Relaxed point defects in CsNdSe2 (R-3m)

Each is one defect in a periodic cell, named by the atoms that it adds and removes. Nearby atoms may have rearranged, and its site needn't be the most stable one. Unless it was free, the lattice is the bulk crystal's, which may come from another functional.

One Se vacancy (Cs12Nd12Se23, charge +2), relaxed in r2SCAN+rVV10:
47
Lattice="-8.7005 2.5116 -8.3431 -2.1751 -8.7907 -8.3431 -10.8757 1.2558 8.3431" pbc="T T T"
Cs -10.877 -6.278 -16.675
Nd -10.865 -3.515 -12.695
Se -6.587 -6.311 -10.914
Se -12.986 -2.541 -10.91
Se -8.762 -2.544 -10.913
Cs -17.402 -4.996 -8.364
Cs -13.1 -4.99 -8.281
Cs -8.658 -4.997 -8.272
Cs -4.379 -5.045 -8.348
Cs -6.56 -1.266 -8.349
Cs -10.842 -1.235 -8.338
Se -8.688 -7.541 -5.78
Se -15.244 -3.777 -5.764
Se -10.876 -3.75 -5.781
Se -6.512 -3.756 -5.755
Se -13.153 -0.055 -5.844
Se -4.282 -7.572 -5.692
Se -19.636 -3.799 -5.718
Se -8.702 0.082 -5.692
Nd -6.305 1.144 -4.352
Nd -11.113 1.122 -4.349
Nd -10.849 -6.261 -4.174
Nd -6.513 -6.286 -4.166
Nd -17.422 -2.52 -4.157
Nd -8.703 -2.493 -4.166
Nd -15.168 -6.278 -4.142
Nd -13.084 -2.558 -4.145
Nd -4.358 -2.514 -4.117
Nd -15.286 1.254 -4.145
Se -8.682 -5.01 -2.577
Se -15.25 -1.267 -2.557
Se -10.873 -1.198 -2.579
Se -6.52 -1.181 -2.567
Se -2.168 -1.25 -2.556
Se -13.003 2.49 -2.58
Se -13.038 -5.024 -2.544
Se -17.398 2.527 -2.545
Cs -13.029 0.014 -0.058
Cs -10.855 -3.776 -0.02
Cs -6.557 -3.783 -0.03
Cs -4.318 0.023 0.005
Cs -8.699 -0.055 0.062
Se -13.051 -2.409 2.504
Se -15.139 1.209 2.504
Se -8.72 -2.518 2.577
Se -10.865 1.265 2.557
Nd -10.848 -1.204 4.201

One Nd vacancy (Cs12Nd11Se24, charge -3), relaxed in r2SCAN+rVV10:
47
Lattice="-8.7005 2.5116 -8.3431 -2.1751 -8.7907 -8.3431 -10.8757 1.2558 8.3431" pbc="T T T"
Nd -10.878 -3.768 -12.518
Se -10.876 -6.284 -10.889
Se -6.56 -6.279 -10.921
Se -8.713 -2.551 -10.921
Se -13 -2.514 -10.899
Cs -17.451 -5.01 -8.427
Cs -10.833 -1.162 -8.357
Cs -8.766 -5.065 -8.258
Cs -12.996 -5.044 -8.265
Cs -4.456 -5.014 -8.338
Cs -6.565 -1.359 -8.339
Cs -15.098 -1.188 -8.319
Se -8.51 -7.626 -5.863
Se -10.856 -3.564 -5.865
Se -4.313 -7.545 -5.777
Se -19.572 -3.769 -5.802
Se -15.247 -3.761 -5.835
Se -6.534 -3.776 -5.756
Se -8.687 0.03 -5.777
Se -13.03 0.007 -5.728
Nd -15.129 -6.269 -4.207
Nd -13.006 -2.598 -4.176
Nd -17.399 -2.517 -4.176
Nd -4.35 -2.518 -4.176
Nd -6.524 1.247 -4.176
Nd -15.273 1.33 -4.176
Nd -10.87 1.255 -4.174
Nd -6.614 -6.293 -4.146
Nd -8.755 -2.59 -4.146
Se -15.242 -1.269 -2.619
Se -2.165 -1.255 -2.599
Se -6.496 -1.22 -2.558
Se -13.236 -4.941 -2.484
Se -10.874 -1.237 -2.522
Se -17.417 2.302 -2.484
Se -13.032 2.497 -2.523
Se -8.504 -4.915 -2.448
Cs -12.982 -7.501 -0.092
Cs -10.886 -3.826 -0.083
Cs -13.176 -0.077 -0.032
Cs -4.242 -0.017 -0.013
Cs -8.688 0.05 0.078
Se -11.07 1.138 2.44
Se -8.701 -2.54 2.509
Se -13.074 -2.556 2.551
Se -15.272 1.249 2.553
Nd -10.814 -1.186 4.137

One Nd vacancy (Cs12Nd11Se24, charge -2, atomic moments summing to 0.6 μB), relaxed in r2SCAN+rVV10:
47
Lattice="-8.7005 2.5116 -8.3431 -2.1751 -8.7907 -8.3431 -10.8757 1.2558 8.3431" pbc="T T T"
Nd -10.873 -3.773 -12.519
Se -10.869 -6.279 -10.881
Se -6.55 -6.279 -10.916
Se -13.004 -2.513 -10.899
Se -8.708 -2.545 -10.917
Cs -17.449 -5.017 -8.408
Cs -10.835 -1.171 -8.367
Cs -8.756 -5.059 -8.278
Cs -13 -5.038 -8.286
Cs -4.444 -5.018 -8.325
Cs -6.563 -1.349 -8.327
Cs -15.116 -1.199 -8.321
Se -8.526 -7.625 -5.843
Se -4.323 -7.544 -5.778
Se -19.58 -3.775 -5.813
Se -15.24 -3.758 -5.826
Se -6.536 -3.779 -5.754
Se -10.861 -3.578 -5.849
Se -8.69 0.026 -5.777
Se -13.024 0.018 -5.75
Nd -15.166 -6.275 -4.212
Nd -13.019 -2.56 -4.184
Nd -17.411 -2.524 -4.19
Nd -4.348 -2.516 -4.176
Nd -15.255 1.296 -4.167
Nd -10.863 1.26 -4.161
Nd -6.525 1.253 -4.175
Nd -6.582 -6.292 -4.139
Nd -8.741 -2.56 -4.148
Se -15.249 -1.281 -2.601
Se -2.161 -1.252 -2.597
Se -6.501 -1.225 -2.557
Se -13.222 -4.942 -2.508
Se -8.529 -4.928 -2.47
Se -10.88 -1.239 -2.529
Se -17.413 2.314 -2.503
Se -13.034 2.494 -2.525
Cs -12.992 -7.508 -0.072
Cs -10.888 -3.817 -0.063
Cs -13.158 -0.065 -0.029
Cs -4.254 -0.014 -0.026
Cs -8.686 0.041 0.055
Se -13.071 -2.551 2.549
Se -8.693 -2.537 2.521
Se -15.27 1.249 2.549
Se -11.044 1.152 2.461
Nd -10.832 -1.216 4.139

One interstitial Se atom (Cs12Nd12Se25, charge -2), relaxed in r2SCAN+rVV10:
49
Lattice="-8.7005 2.5116 -8.3431 -2.1751 -8.7907 -8.3431 -10.8757 1.2558 8.3431" pbc="T T T"
Nd -10.893 -3.837 -12.371
Se -6.52 -6.288 -10.878
Se -13.047 -2.453 -10.88
Se -8.704 -2.506 -10.876
Se -11.016 -6.363 -10.753
Cs -4.382 -5.078 -8.358
Cs -6.592 -1.257 -8.358
Cs -21.688 -4.987 -8.274
Cs -17.427 -4.991 -8.315
Cs -13.102 -4.951 -8.314
Cs -8.742 -5.047 -8.309
Cs -10.875 -1.273 -8.317
Cs -15.18 -1.231 -8.317
Se -15.25 -3.774 -5.778
Se -6.504 -3.757 -5.819
Se -4.365 -7.599 -5.747
Se -8.626 -7.511 -5.738
Se -19.604 -3.783 -5.687
Se -10.818 -3.713 -5.737
Se -13.082 -0.018 -5.749
Se -8.767 0.019 -5.744
Nd -15.205 -6.379 -4.256
Nd -4.228 -2.439 -4.312
Nd -6.469 -6.23 -4.166
Nd -13.053 -2.561 -4.189
Nd -17.457 -2.543 -4.155
Nd -8.627 -2.489 -4.166
Nd -15.269 1.28 -4.19
Nd -10.89 1.251 -4.16
Nd -10.786 -6.227 -4.033
Nd -6.592 1.274 -4.03
Se -15.276 -1.284 -2.617
Se -10.842 -1.322 -2.592
Se -13.093 2.576 -2.588
Se -13.053 -5.019 -2.534
Se -8.568 -4.948 -2.496
Se -6.473 -1.281 -2.535
Se -17.397 2.507 -2.536
Se -2.14 -1.237 -2.33
Cs -13.073 -0.008 -0.468
Cs -10.861 -3.806 0.03
Cs -8.658 -0.083 0.03
Cs -4.364 0.007 0.027
Se -13.096 -3.004 2.522
Se -15.676 1.465 2.518
Se -10.39 1.531 2.507
Se -8.716 -2.529 2.565
Se -12.998 0.032 2.599
Nd -10.952 -1.188 4.086

One interstitial Se atom (Cs12Nd12Se25, charge -1, atomic moments summing to 0.6 μB), loosely relaxed in r2SCAN+rVV10:
49
Lattice="-8.7005 2.5116 -8.3431 -2.1751 -8.7907 -8.3431 -10.8757 1.2558 8.3431" pbc="T T T"
Cs -10.843 -6.264 -16.625
Nd -10.907 -3.824 -12.409
Se -6.546 -6.281 -10.885
Se -13.048 -2.456 -10.879
Se -8.715 -2.522 -10.889
Se -10.984 -6.341 -10.791
Cs -6.582 -1.282 -8.354
Cs -4.397 -5.058 -8.35
Cs -17.41 -5.044 -8.297
Cs -13.111 -4.978 -8.333
Cs -8.732 -5.039 -8.308
Cs -10.876 -1.293 -8.308
Cs -15.192 -1.238 -8.307
Se -4.37 -7.577 -5.759
Se -15.252 -3.795 -5.779
Se -6.495 -3.752 -5.789
Se -13.079 -0.015 -5.76
Se -8.746 0.001 -5.759
Se -8.667 -7.498 -5.73
Se -19.624 -3.796 -5.728
Se -10.828 -3.76 -5.73
Nd -4.218 -2.435 -4.265
Nd -15.212 -6.31 -4.169
Nd -6.475 -6.233 -4.165
Nd -13.056 -2.561 -4.206
Nd -17.472 -2.548 -4.188
Nd -8.633 -2.494 -4.167
Nd -10.885 1.249 -4.178
Nd -15.274 1.276 -4.204
Nd -6.593 1.257 -4.063
Nd -10.751 -6.209 -3.969
Se -15.312 -1.306 -2.666
Se -10.854 -1.311 -2.606
Se -13.086 2.551 -2.603
Se -13.055 -5.005 -2.509
Se -8.578 -4.955 -2.468
Se -6.474 -1.284 -2.538
Se -17.393 2.497 -2.51
Se -2.163 -1.248 -2.36
Cs -13.174 -0.084 -0.521
Cs -10.892 -3.771 0.046
Cs -8.682 -0.079 0.005
Cs -4.382 0.018 0.036
Se -12.72 0.221 2.513
Se -13.138 -2.858 2.554
Se -8.738 -2.519 2.562
Se -15.583 1.348 2.555
Se -10.401 1.516 2.562
Nd -10.908 -1.219 4.158

One interstitial Nd atom (Cs12Nd13Se24, charge +3), relaxed in r2SCAN+rVV10:
49
Lattice="-8.7005 2.5116 -8.3431 -2.1751 -8.7907 -8.3431 -10.8757 1.2558 8.3431" pbc="T T T"
Nd -10.921 -3.846 -12.533
Se -6.574 -6.401 -11
Se -8.828 -2.496 -11
Se -10.901 -6.293 -10.91
Se -13.057 -2.537 -10.915
Cs -4.411 -5.709 -8.548
Cs -7.147 -0.963 -8.549
Cs -17.378 -4.966 -8.358
Cs -8.714 -5.03 -8.376
Cs -21.685 -4.983 -8.309
Cs -13.023 -4.911 -8.304
Cs -15.278 -1.286 -8.288
Cs -11.01 -1.247 -8.289
Se -6.391 -3.69 -5.936
Se -8.661 -7.563 -5.768
Se -4.368 -7.601 -5.77
Se -19.566 -3.76 -5.765
Se -10.88 -3.718 -5.771
Se -8.768 0.017 -5.771
Se -15.237 -3.721 -5.687
Se -13.139 -0.052 -5.666
Nd -15.147 -6.258 -4.208
Nd -6.513 -6.307 -4.195
Nd -10.802 -6.234 -4.204
Nd -8.72 -2.489 -4.195
Nd -10.912 1.235 -4.183
Nd -6.617 1.257 -4.191
Nd -17.471 -2.553 -4.112
Nd -13.017 -2.539 -4.097
Nd -15.23 1.298 -4.098
Nd -4.313 -2.491 -3.835
Se -13 -5.073 -2.592
Se -8.629 -4.983 -2.628
Se -10.799 -1.289 -2.582
Se -6.551 -1.248 -2.574
Se -17.418 2.582 -2.596
Se -13.042 2.595 -2.58
Se -2.106 -1.215 -2.525
Se -15.234 -1.261 -2.075
Cs -12.438 0.354 -0.183
Cs -10.816 -3.776 -0.015
Cs -8.59 -0.031 0.039
Cs -4.41 -0.122 0.055
Nd -15.211 -1.249 0.922
Se -13.159 -2.443 2.418
Se -15.22 1.127 2.418
Se -10.804 1.297 2.576
Se -8.666 -2.544 2.658
Nd -10.82 -1.199 4.136

One interstitial Nd atom (Cs12Nd13Se24, charge +2, atomic moments summing to 0.4 μB), loosely relaxed in r2SCAN+rVV10:
49
Lattice="-8.7005 2.5116 -8.3431 -2.1751 -8.7907 -8.3431 -10.8757 1.2558 8.3431" pbc="T T T"
Nd -10.905 -3.828 -12.537
Se -6.576 -6.379 -10.976
Se -8.811 -2.502 -10.973
Se -10.892 -6.287 -10.907
Se -13.06 -2.546 -10.912
Cs -4.393 -5.651 -8.534
Cs -7.078 -0.969 -8.537
Cs -17.373 -5 -8.351
Cs -8.713 -5.029 -8.364
Cs -21.685 -4.984 -8.317
Cs -13.028 -4.927 -8.311
Cs -15.279 -1.287 -8.295
Cs -10.989 -1.255 -8.29
Se -6.415 -3.695 -5.939
Se -8.672 -7.572 -5.772
Se -4.359 -7.596 -5.774
Se -19.565 -3.765 -5.772
Se -10.893 -3.726 -5.771
Se -8.757 0.021 -5.776
Se -15.233 -3.724 -5.699
Se -13.135 -0.049 -5.674
Nd -15.175 -6.262 -4.205
Nd -6.522 -6.294 -4.205
Nd -10.807 -6.239 -4.199
Nd -8.713 -2.498 -4.204
Nd -10.907 1.236 -4.182
Nd -6.596 1.255 -4.193
Nd -17.454 -2.541 -4.109
Nd -13.031 -2.535 -4.083
Nd -15.238 1.285 -4.084
Nd -4.316 -2.5 -3.858
Se -13 -5.076 -2.587
Se -8.632 -4.982 -2.611
Se -10.794 -1.279 -2.583
Se -6.555 -1.25 -2.569
Se -17.425 2.582 -2.591
Se -13.03 2.597 -2.589
Se -2.105 -1.214 -2.52
Se -15.268 -1.29 -2.174
Cs -12.512 0.323 -0.178
Cs -10.837 -3.754 -0.007
Cs -8.607 -0.032 0.032
Cs -4.409 -0.103 0.052
Nd -15.198 -1.234 0.891
Se -13.136 -2.427 2.456
Se -15.2 1.136 2.462
Se -8.661 -2.54 2.644
Se -10.817 1.291 2.583
Nd -10.838 -1.221 4.134

Se in place of one Cs atom (Cs11Nd12Se25, charge +1), relaxed in r2SCAN+rVV10:
48
Lattice="-8.7005 2.5116 -8.3431 -2.1751 -8.7907 -8.3431 -10.8757 1.2558 8.3431" pbc="T T T"
Se -12.838 -5.237 -14.218
Nd -10.864 -3.685 -12.418
Se -6.59 -6.24 -11.006
Se -10.885 -6.288 -10.932
Se -13.053 -2.53 -10.93
Se -8.679 -2.508 -10.941
Cs -17.476 -5.114 -8.416
Cs -13.072 -5.019 -8.371
Cs -8.705 -5.009 -8.38
Cs -10.788 -1.117 -8.366
Cs -15.202 -1.3 -8.336
Se -2.153 -7.752 -7.21
Se -8.627 -7.513 -5.847
Se -19.749 -3.97 -5.85
Se -15.311 -3.776 -5.813
Se -10.885 -3.779 -5.831
Se -6.518 -3.798 -5.823
Se -13.017 -0.018 -5.792
Se -8.71 -0.057 -5.704
Nd -15.206 1.295 -4.251
Nd -15.25 -6.301 -4.199
Nd -10.925 -6.31 -4.221
Nd -13.058 -2.576 -4.229
Nd -8.71 -2.576 -4.21
Nd -4.321 -2.521 -4.216
Nd -6.621 -6.2 -4.138
Nd -17.289 -2.408 -4.118
Nd -10.86 1.066 -4.074
Nd -6.559 1.067 -4.073
Se -17.381 2.505 -2.658
Se -12.999 2.538 -2.657
Se -13.064 -5.059 -2.625
Se -8.708 -5.074 -2.574
Se -2.173 -1.257 -2.633
Se -15.215 -1.224 -2.579
Se -10.891 -1.378 -2.535
Se -6.522 -1.375 -2.534
Cs -15.214 -3.809 -0.064
Cs -4.245 -0.022 -0.082
Cs -10.905 -3.849 -0.03
Cs -13.078 0.004 -0.012
Cs -8.69 -0.022 -0.005
Cs -17.497 0.148 -0.014
Se -13.045 -2.564 2.549
Se -8.703 -2.54 2.521
Se -15.273 1.238 2.549
Se -10.898 1.254 2.501
Nd -10.871 -1.219 4.141

Se in place of one Cs atom (Cs11Nd12Se25, charge +3), relaxed in r2SCAN+rVV10:
48
Lattice="-8.7005 2.5116 -8.3431 -2.1751 -8.7907 -8.3431 -10.8757 1.2558 8.3431" pbc="T T T"
Nd -10.656 -3.591 -12.335
Se -10.967 -6.2 -10.98
Se -13.077 -2.509 -10.979
Se -6.449 -6.233 -10.832
Se -8.617 -2.4 -10.822
Cs -4.293 -5.064 -8.273
Cs -17.606 -5.007 -8.273
Cs -13.068 -4.974 -8.338
Cs -8.752 -5.004 -8.331
Cs -10.883 -1.252 -8.3
Se -9.816 2.019 -6.859
Se -8.609 -7.489 -5.762
Se -6.61 -3.779 -5.761
Se -15.233 -3.735 -5.772
Se -8.634 0.16 -5.797
Se -10.917 -3.754 -5.731
Se -19.573 -3.674 -5.661
Se -13.023 -0.037 -5.712
Nd -10.901 -6.327 -4.224
Nd -15.248 -6.203 -4.235
Nd -4.543 -2.535 -4.225
Nd -15.201 1.267 -4.154
Nd -8.806 -2.576 -4.108
Nd -17.339 -2.461 -4.125
Nd -13.106 -2.502 -4.144
Nd -6.441 1.416 -4.053
Nd -6.753 -6.16 -3.963
Nd -10.952 1.103 -3.976
Se -6.626 -1.205 -2.622
Se -17.351 2.539 -2.616
Se -13.01 2.578 -2.582
Se -13.048 -5.135 -2.501
Se -8.814 -4.964 -2.472
Se -10.903 -1.297 -2.477
Se -15.191 -1.233 -2.496
Se -1.985 -1.153 -2.415
Cs -6.501 -3.73 0.01
Cs -4.433 -0.059 -0.006
Cs -8.682 0.065 0.014
Cs -17.361 0.161 -0.005
Cs -10.99 -3.805 0.115
Cs -13.096 0.064 0.066
Se -8.637 -2.501 2.545
Se -10.896 1.284 2.557
Se -13.078 -2.421 2.704
Se -15.247 1.276 2.659
Nd -10.717 -1.219 4.107
Se -11.607 1.452 7.517

Se in place of one Cs atom (Cs11Nd12Se25, charge -1), relaxed in r2SCAN+rVV10:
48
Lattice="-8.7005 2.5116 -8.3431 -2.1751 -8.7907 -8.3431 -10.8757 1.2558 8.3431" pbc="T T T"
Nd -10.868 -3.773 -12.497
Se -10.851 -6.268 -10.85
Se -6.478 -6.269 -10.902
Se -13.057 -2.493 -10.888
Se -8.683 -2.488 -10.893
Cs -17.561 -5.035 -8.324
Cs -13.037 -5.002 -8.333
Cs -8.641 -5.001 -8.339
Cs -10.909 -1.331 -8.311
Cs -6.687 -0.99 -8.341
Se -8.653 -7.523 -5.798
Se -10.837 -3.752 -5.768
Se -6.519 -3.762 -5.79
Se -15.231 -3.718 -5.816
Se -13.016 0.002 -5.773
Se -4.34 -7.528 -5.678
Se -19.574 -3.773 -5.709
Se -8.692 0.005 -5.674
Nd -10.849 -6.267 -4.183
Nd -15.182 -6.173 -4.221
Nd -4.417 -2.565 -4.206
Nd -13.031 -2.484 -4.154
Nd -15.181 1.248 -4.185
Nd -10.851 1.269 -4.153
Nd -6.514 -6.3 -4.144
Nd -17.402 -2.501 -4.145
Nd -8.702 -2.49 -4.134
Nd -6.519 1.261 -4.142
Se -17.294 2.537 -2.67
Se -13.019 -4.997 -2.649
Se -2.174 -1.2 -2.627
Se -8.688 -5.021 -2.533
Se -15.226 -1.254 -2.527
Se -10.874 -1.266 -2.507
Se -6.488 -1.264 -2.533
Se -13.056 2.511 -2.513
Se -0.949 -0.81 -0.62
Cs -15.093 -3.978 0.009
Cs -10.972 -3.918 0.022
Cs -6.516 -3.737 0.007
Cs -13.077 -0.022 0.032
Cs -8.667 -0.009 0.016
Cs -4.24 0.004 0.02
Se -13.03 -2.492 2.613
Se -8.702 -2.519 2.556
Se -15.196 1.243 2.611
Se -10.858 1.258 2.551
Nd -10.796 -1.238 4.212

Se in place of one Cs atom (Cs11Nd12Se25, charge -3), relaxed in r2SCAN+rVV10:
48
Lattice="-8.7005 2.5116 -8.3431 -2.1751 -8.7907 -8.3431 -10.8757 1.2558 8.3431" pbc="T T T"
Se -13.061 -5.033 -13.826
Nd -10.879 -3.769 -12.385
Se -6.431 -6.307 -10.877
Se -8.676 -2.418 -10.876
Se -13.04 -2.413 -10.828
Se -10.881 -6.285 -10.729
Cs -8.59 -4.962 -8.352
Cs -17.98 -5.027 -8.344
Cs -13.118 -4.915 -8.345
Cs -10.577 -0.752 -8.346
Se -8.583 -7.536 -5.874
Se -15.323 -3.732 -5.861
Se -10.817 -3.666 -5.874
Se -6.539 -3.777 -5.796
Se -12.993 0.034 -5.816
Se -19.591 -3.779 -5.489
Se -8.713 -0.005 -5.485
Nd -15.227 -6.279 -4.303
Nd -10.866 -6.275 -4.321
Nd -13.067 -2.496 -4.24
Nd -4.356 -2.514 -4.227
Nd -15.221 1.233 -4.239
Nd -6.534 -6.264 -4.109
Nd -17.399 -2.511 -4.117
Nd -8.688 -2.528 -4.11
Nd -10.889 1.247 -4.022
Nd -6.527 1.251 -4.042
Se -13.043 -5.017 -2.868
Se -2.161 -1.25 -2.851
Se -8.761 -5.059 -2.536
Se -10.938 -1.361 -2.474
Se -15.214 -1.25 -2.548
Se -6.435 -1.298 -2.483
Se -13.173 2.507 -2.473
Se -13.037 -7.516 -0.002
Cs -11.165 -4.261 0
Cs -14.969 -4.209 -0.003
Cs -6.528 -3.77 -0.001
Cs -13.165 -0.068 0.006
Cs -8.638 -0.115 -0.001
Cs -3.767 0.008 -0.003
Cs -17.652 0.44 -0.002
Se -10.874 1.255 2.383
Se -13.079 -2.608 2.534
Se -8.716 -2.614 2.481
Se -15.322 1.279 2.531
Nd -10.874 -1.259 4.039
Se -8.692 0.002 5.479

Se in place of one Cs atom (Cs11Nd12Se25, charge +2, atomic moments summing to 0.6 μB), loosely relaxed in r2SCAN+rVV10:
48
Lattice="-8.7005 2.5116 -8.3431 -2.1751 -8.7907 -8.3431 -10.8757 1.2558 8.3431" pbc="T T T"
Se -12.221 -6.015 -15.119
Nd -10.651 -3.654 -12.425
Se -10.951 -6.222 -10.999
Se -13.028 -2.572 -10.99
Se -6.508 -6.265 -10.864
Se -8.644 -2.455 -10.861
Se -3.109 -8.429 -9.075
Cs -4.327 -5.057 -8.329
Cs -17.537 -5.044 -8.293
Cs -13.057 -4.993 -8.339
Cs -8.735 -5.002 -8.322
Cs -15.193 -1.269 -8.304
Cs -10.828 -1.179 -8.248
Se -15.224 -3.76 -5.766
Se -8.64 -7.491 -5.738
Se -10.895 -3.767 -5.718
Se -6.548 -3.804 -5.734
Se -19.522 -3.741 -5.69
Se -13.046 -0.014 -5.743
Se -8.652 -0.037 -5.694
Nd -10.901 -6.305 -4.184
Nd -15.256 -6.204 -4.191
Nd -4.467 -2.555 -4.182
Nd -13.088 -2.489 -4.16
Nd -17.348 -2.499 -4.126
Nd -8.734 -2.513 -4.129
Nd -10.866 1.058 -4.093
Nd -15.207 1.26 -4.143
Nd -6.506 1.294 -4.132
Nd -6.724 -6.179 -3.979
Se -6.541 -1.268 -2.551
Se -17.371 2.534 -2.589
Se -12.961 2.552 -2.637
Se -13.028 -5.045 -2.547
Se -8.771 -4.998 -2.481
Se -10.891 -1.301 -2.498
Se -15.203 -1.235 -2.512
Se -2.061 -1.181 -2.402
Cs -8.692 0.047 0.028
Cs -4.486 -0.02 -0.012
Cs -17.433 0.143 0.027
Cs -13.073 0.057 0.033
Cs -10.955 -3.842 0.094
Se -8.654 -2.507 2.562
Se -10.904 1.272 2.593
Se -13.047 -2.436 2.673
Se -15.204 1.23 2.653
Nd -10.735 -1.233 4.142

Se in place of one Cs atom (Cs11Nd12Se25, charge -2, atomic moments summing to 0.6 μB), relaxed in r2SCAN+rVV10:
48
Lattice="-8.7005 2.5116 -8.3431 -2.1751 -8.7907 -8.3431 -10.8757 1.2558 8.3431" pbc="T T T"
Se -13.057 -5.037 -13.887
Nd -10.876 -3.773 -12.41
Se -6.448 -6.305 -10.886
Se -8.683 -2.434 -10.887
Se -10.883 -6.284 -10.769
Se -13.04 -2.434 -10.849
Cs -8.614 -4.975 -8.354
Cs -4.146 -5.377 -8.345
Cs -17.854 -5.022 -8.347
Cs -13.098 -4.94 -8.342
Cs -10.649 -0.862 -8.342
Cs -6.729 -0.905 -8.345
Se -8.603 -7.539 -5.861
Se -10.831 -3.681 -5.865
Se -6.533 -3.773 -5.795
Se -15.301 -3.739 -5.838
Se -13.004 0.026 -5.794
Se -19.589 -3.774 -5.564
Se -8.714 0 -5.544
Nd -15.224 -6.284 -4.279
Nd -10.861 -6.27 -4.308
Nd -13.059 -2.506 -4.226
Nd -4.349 -2.513 -4.224
Nd -15.225 1.242 -4.226
Nd -6.529 -6.269 -4.12
Nd -17.404 -2.515 -4.122
Nd -8.695 -2.523 -4.122
Nd -6.529 1.259 -4.067
Nd -10.893 1.245 -4.039
Se -13.039 -5.027 -2.803
Se -2.165 -1.251 -2.781
Se -8.748 -5.053 -2.553
Se -15.22 -1.254 -2.552
Se -10.923 -1.345 -2.484
Se -6.453 -1.287 -2.51
Se -13.152 2.512 -2.485
Se -13.041 -7.52 -0.001
Cs -11.1 -4.159 -0.005
Cs -6.527 -3.769 -0.002
Cs -13.139 -0.053 0.008
Cs -8.656 -0.087 -0.004
Cs -3.896 -0.001 0.002
Se -10.872 1.257 2.424
Se -13.071 -2.593 2.541
Se -8.714 -2.594 2.504
Se -15.305 1.277 2.541
Nd -10.878 -1.254 4.063
Se -8.697 0.01 5.54

Se in place of one Nd atom (Cs12Nd11Se25, charge -1), relaxed in r2SCAN+rVV10:
48
Lattice="-8.7005 2.5116 -8.3431 -2.1751 -8.7907 -8.3431 -10.8757 1.2558 8.3431" pbc="T T T"
Nd -10.893 -3.773 -12.538
Se -10.885 -6.283 -10.918
Se -6.582 -6.277 -10.902
Se -8.726 -2.561 -10.901
Se -12.996 -2.495 -10.881
Cs -17.456 -5.007 -8.4
Cs -8.722 -5.035 -8.355
Cs -13.061 -5.032 -8.349
Cs -4.448 -5.002 -8.287
Cs -6.555 -1.349 -8.29
Cs -15.142 -1.208 -8.289
Cs -10.865 -1.21 -8.342
Se -8.63 -7.545 -5.806
Se -4.392 -7.534 -5.755
Se -19.589 -3.774 -5.787
Se -15.235 -3.776 -5.786
Se -10.852 -3.707 -5.802
Se -8.72 -0.038 -5.757
Se -6.549 -3.778 -5.713
Se -13.074 -0.014 -5.718
Se -10.882 -6.283 -5.603
Nd -17.426 -2.525 -4.186
Nd -4.32 -2.498 -4.175
Nd -10.899 1.24 -4.17
Nd -6.541 1.245 -4.195
Nd -15.206 -6.222 -4.089
Nd -13.1 -2.575 -4.076
Nd -15.307 1.245 -4.079
Nd -6.544 -6.225 -4.037
Nd -8.665 -2.554 -4.036
Se -15.268 -1.28 -2.552
Se -13.229 -4.939 -2.462
Se -10.896 -1.253 -2.534
Se -2.174 -1.256 -2.548
Se -6.481 -1.217 -2.541
Se -17.418 2.316 -2.465
Se -13.059 2.493 -2.537
Se -8.535 -4.927 -2.441
Cs -13.003 -7.509 -0.054
Cs -10.889 -3.822 -0.056
Cs -13.118 -0.039 -0.019
Cs -8.712 -0.006 -0.007
Cs -4.3 -0.015 0.001
Se -10.974 1.2 2.521
Se -13.036 -2.506 2.567
Se -8.715 -2.515 2.554
Se -15.215 1.264 2.571
Nd -10.816 -1.267 4.253

Se in place of one Nd atom (Cs12Nd11Se25, charge -3), relaxed in r2SCAN+rVV10:
48
Lattice="-8.7005 2.5116 -8.3431 -2.1751 -8.7907 -8.3431 -10.8757 1.2558 8.3431" pbc="T T T"
Nd -10.839 -3.733 -12.502
Se -6.485 -6.258 -10.926
Se -10.819 -6.25 -10.872
Se -12.959 -2.486 -10.868
Se -8.661 -2.503 -10.922
Cs -17.371 -4.996 -8.372
Cs -12.926 -4.992 -8.276
Cs -4.513 -4.975 -8.27
Cs -6.564 -1.426 -8.267
Cs -15.07 -1.167 -8.296
Cs -10.78 -1.115 -8.342
Cs -8.702 -5.028 -8.248
Se -8.437 -7.596 -5.855
Se -10.798 -3.515 -5.858
Se -19.55 -3.754 -5.8
Se -15.168 -3.766 -5.815
Se -4.275 -7.517 -5.749
Se -6.513 -3.763 -5.686
Se -12.982 0.045 -5.717
Se -8.644 0.055 -5.749
Se -12.176 -7.083 -4.698
Nd -15.014 -6.25 -4.172
Nd -12.958 -2.558 -4.164
Nd -17.388 -2.51 -4.206
Nd -4.311 -2.488 -4.157
Nd -10.823 1.284 -4.152
Nd -6.472 1.266 -4.16
Nd -15.229 1.361 -4.161
Nd -6.576 -6.273 -4.101
Nd -8.72 -2.561 -4.103
Se -15.266 -1.279 -2.698
Se -2.132 -1.234 -2.591
Se -10.841 -1.197 -2.49
Se -6.459 -1.191 -2.523
Se -12.984 2.507 -2.492
Se -8.49 -4.903 -2.42
Se -13.25 -4.756 -2.319
Se -17.275 2.203 -2.311
Cs -13.41 -0.208 -0.219
Cs -12.928 -7.466 -0.084
Cs -10.833 -3.755 -0.031
Cs -4.182 0.01 0
Cs -8.619 0.095 0.077
Se -11.479 0.923 1.988
Se -8.669 -2.472 2.525
Se -13.049 -2.533 2.579
Se -15.24 1.267 2.58
Nd -10.753 -1.11 4.164
